Relaxed surfaces of TeS2Li6 (P-31m)

Miller indices refer to the conventional cell with roughly a = 6.3 Å, c = 5.4 Å. A slab's termination, or an adsorbate's site, needn't be the most stable one. Unless it was free, the lattice is the bulk crystal's, which may come from another functional.

A (10-11) slab (18 Li, 6 S and 3 Te atoms), relaxed in r2SCAN:
27
Lattice="6.5034 0 0 3.2517 7.65 0 0 0 24.5453" pbc="T T F"
Li 4.488 2.119 7.492
Li 7.902 6.205 7.492
S 3.158 0.319 7.736
Li 5.15 6.033 8.143
Te 6.522 3.647 8.347
Li 1.022 1.006 8.365
S 3.111 6.646 9.05
Li 2.277 4.514 9.681
Li 7.542 7.542 9.791
Li 5.404 3.23 10.914
Li 4.146 6.029 11.116
S 3.262 3.894 11.684
Li 2.068 1.857 11.92
Te 6.503 7.007 12.273
Li 7.687 4.507 12.625
S 6.493 2.469 12.861
Li 5.609 0.335 13.429
Li 4.351 3.134 13.631
Li 5.465 6.471 14.754
Li 0.974 1.85 14.864
S 3.393 7.368 15.495
Te 3.233 2.717 16.198
Li 8.733 5.357 16.18
Li 4.605 0.331 16.402
S 6.597 6.045 16.809
Li 1.853 0.159 17.053
Li 5.267 4.245 17.054

A (0001) slab (36 Li, 12 S and 6 Te atoms), relaxed in r2SCAN:
54
Lattice="6.5034 0 0 0 11.2642 0 0 0 29.791" pbc="T T F"
Te 0.273 0 7.357
Li 1.496 2.404 8.194
Li 1.496 8.86 8.194
Li 5.94 5.632 8.407
Li 2.623 0 8.608
Li 5.274 1.876 8.602
Li 5.274 9.388 8.602
S 0.008 3.732 9.472
S 0.008 7.532 9.472
S 3.242 1.904 9.735
S 3.242 9.36 9.735
Li 1.105 5.632 10.508
Li 4.402 3.719 10.604
Li 4.402 7.545 10.604
Li 4.206 0 10.806
Li 1.113 1.986 10.777
Li 1.113 9.278 10.777
Te 3.262 5.632 12.233
Te 6.498 0 12.372
Li 2.335 0 13.849
Li 5.305 2.023 13.808
Li 2.134 3.645 13.843
Li 5.568 5.632 13.784
Li 2.134 7.619 13.843
Li 5.305 9.241 13.808
S 3.247 1.878 14.938
S 0.005 3.754 14.853
S 0.005 7.51 14.853
S 3.247 9.386 14.938
Li 1.118 1.987 15.948
Li 0.917 5.632 15.942
Li 1.118 9.277 15.948
Li 4.188 0 16.007
Li 4.45 3.609 15.983
Li 4.45 7.655 15.983
Te 3.257 5.632 17.419
Te 6.493 0 17.558
Li 2.139 3.646 19.014
Li 5.549 5.632 18.985
Li 2.139 7.619 19.014
Li 5.353 1.913 19.187
Li 5.353 9.351 19.187
Li 2.147 0 19.283
S 0.01 3.728 20.056
S 0.01 7.536 20.056
S 3.244 1.9 20.319
S 3.244 9.364 20.319
Li 4.481 3.756 21.188
Li 0.628 5.632 21.183
Li 4.481 7.508 21.188
Li 3.815 0 21.384
Li 1.755 3.228 21.597
Li 1.755 8.036 21.597
Te 2.979 5.632 22.434

A (11-22) slab (36 Li, 12 S and 6 Te atoms), relaxed in r2SCAN:
54
Lattice="8.3124 0 0 0 11.2642 0 0 0 24.864" pbc="T T F"
Li 6.3 0 6.83
Li 0.721 0 7.148
Te 3.599 0 7.322
S 7.52 1.866 7.302
Li 5.256 2.507 7.255
Li 5.256 8.758 7.255
S 7.52 9.399 7.302
Li 0.424 3.65 7.687
Li 0.424 7.614 7.687
Li 3.493 5.632 9.091
Li 3.336 1.859 9.322
S 4.852 3.702 9.254
Li 6.239 5.632 9.304
S 4.852 7.562 9.254
Li 3.336 9.405 9.322
Te 0.739 5.632 9.387
Li 6.543 1.944 9.493
Li 6.543 9.321 9.493
Li 0.924 0 10.999
S 2.316 1.871 11.428
Li 3.921 3.606 11.436
Li 0.831 3.693 11.372
Li 0.831 7.571 11.372
Li 3.921 7.658 11.436
S 2.316 9.393 11.428
Te 6.495 0 11.541
Li 3.717 0 11.79
Li 6.636 5.632 13.074
Te 3.858 5.632 13.323
Li 6.432 2.026 13.428
S 8.037 3.761 13.436
S 8.037 7.503 13.436
Li 6.432 9.238 13.428
Li 1.21 1.939 13.492
Li 1.21 9.325 13.492
Li 1.117 5.632 13.865
Li 3.81 3.688 15.371
Li 3.81 7.576 15.371
Te 1.302 0 15.477
Li 7.017 3.773 15.542
Li 7.017 7.491 15.542
Li 4.114 0 15.56
S 5.501 1.93 15.61
S 5.501 9.335 15.61
Li 6.86 0 15.773
Li 1.617 1.982 17.177
Li 1.617 9.282 17.177
Te 6.755 5.632 17.542
Li 5.097 3.126 17.609
S 2.833 3.766 17.562
S 2.833 7.498 17.562
Li 5.097 8.139 17.609
Li 1.319 5.632 17.717
Li 4.053 5.632 18.034

A (2-1-12) slab (36 Li, 12 S and 6 Te atoms), relaxed in r2SCAN with the first 24 atoms held:
54
Lattice="8.3124 0 0 0 11.2642 0 0 0 27.2152" pbc="T T F"
Li 2.537 3.633 11.049
Li 2.537 7.631 11.049
Li 2.373 0 11.18
Li 4.756 5.632 11.985
Li 4.592 1.999 12.115
Li 4.592 9.265 12.115
Te 6.449 0 12.595
S 2.292 1.877 12.595
S 2.292 9.387 12.595
Li 8.305 1.999 13.075
Li 8.305 9.265 13.075
Li 8.141 5.632 13.206
Li 2.212 0 14.01
Li 2.048 3.633 14.141
Li 2.048 7.631 14.141
S 8.061 3.755 14.62
Te 3.904 5.632 14.62
S 8.061 7.509 14.62
Li 5.761 3.633 15.1
Li 5.761 7.631 15.1
Li 5.597 0 15.231
Li 7.981 5.632 16.035
Li 7.816 1.999 16.166
Li 7.816 9.265 16.166
Li 6.395 0 7.404
Li 1.171 1.64 8.127
Li 1.171 9.624 8.127
S 7.274 1.875 8.427
S 7.274 9.389 8.427
Te 3.274 0 8.458
Li 5.02 2.083 8.98
Li 5.02 9.181 8.98
Li 3.745 5.632 9.512
Li 7.102 3.799 9.773
Li 7.102 7.465 9.773
Li 7.252 0 9.933
Te 0.826 5.632 10.439
S 4.802 3.794 10.52
S 4.802 7.47 10.52
S 5.551 1.838 16.695
S 5.551 9.426 16.695
Te 1.214 0 16.776
Li 3.101 5.632 17.283
Li 3.251 1.833 17.442
Li 3.251 9.431 17.442
Li 6.608 0 17.703
Li 5.333 3.549 18.235
Li 5.333 7.715 18.235
S 3.079 3.757 18.788
Te 7.079 5.632 18.757
S 3.079 7.507 18.788
Li 0.87 3.992 19.088
Li 0.87 7.272 19.088
Li 3.958 5.632 19.812

A (10-11) slab (30 Li, 10 S and 5 Te atoms), relaxed in r2SCAN with the first 17 atoms held:
45
Lattice="6.5034 0 0 3.2517 7.65 0 0 0 32.1682" pbc="T T F"
Li 7.657 4.499 12.498
S 6.503 2.491 12.908
Li 5.56 0.393 13.4
Li 4.406 3.295 13.604
Li 5.349 6.572 14.753
Li 0.944 1.824 14.956
S 3.252 7.376 15.449
Li 8.601 5.368 15.859
Te 3.252 2.86 16.084
Li 4.406 0.352 16.309
S 6.503 5.994 16.719
Li 5.56 3.897 17.212
Li 4.406 6.799 17.415
Li 2.098 2.425 18.564
Li 7.447 5.327 18.768
S 6.503 3.23 19.26
Li 5.349 1.222 19.671
Li 4.531 2.029 7.468
Li 7.88 6.164 7.466
S 3.14 0.276 7.703
Li 5.122 5.996 8.098
Te 6.51 3.616 8.345
Li 1.028 0.981 8.375
S 3.089 6.623 9.016
Li 2.33 4.449 9.599
Li 7.498 7.476 9.769
Li 5.401 3.15 10.913
Li 4.131 6.012 11.081
S 3.264 3.874 11.634
Li 2.087 1.856 12.007
Te 6.47 6.994 12.273
Te 3.285 6.377 19.896
Li 4.416 3.865 20.161
S 3.239 1.847 20.534
Li 5.624 7.359 21.087
Li 1.103 2.571 21.256
Li 8.761 5.894 22.399
Li 4.173 1.272 22.569
S 6.666 6.748 23.152
Te 6.497 2.105 23.824
Li 5.475 4.74 23.793
Li 4.633 7.374 24.071
S 3.364 5.445 24.465
Li 1.973 3.692 24.7
Li 8.378 7.207 24.702
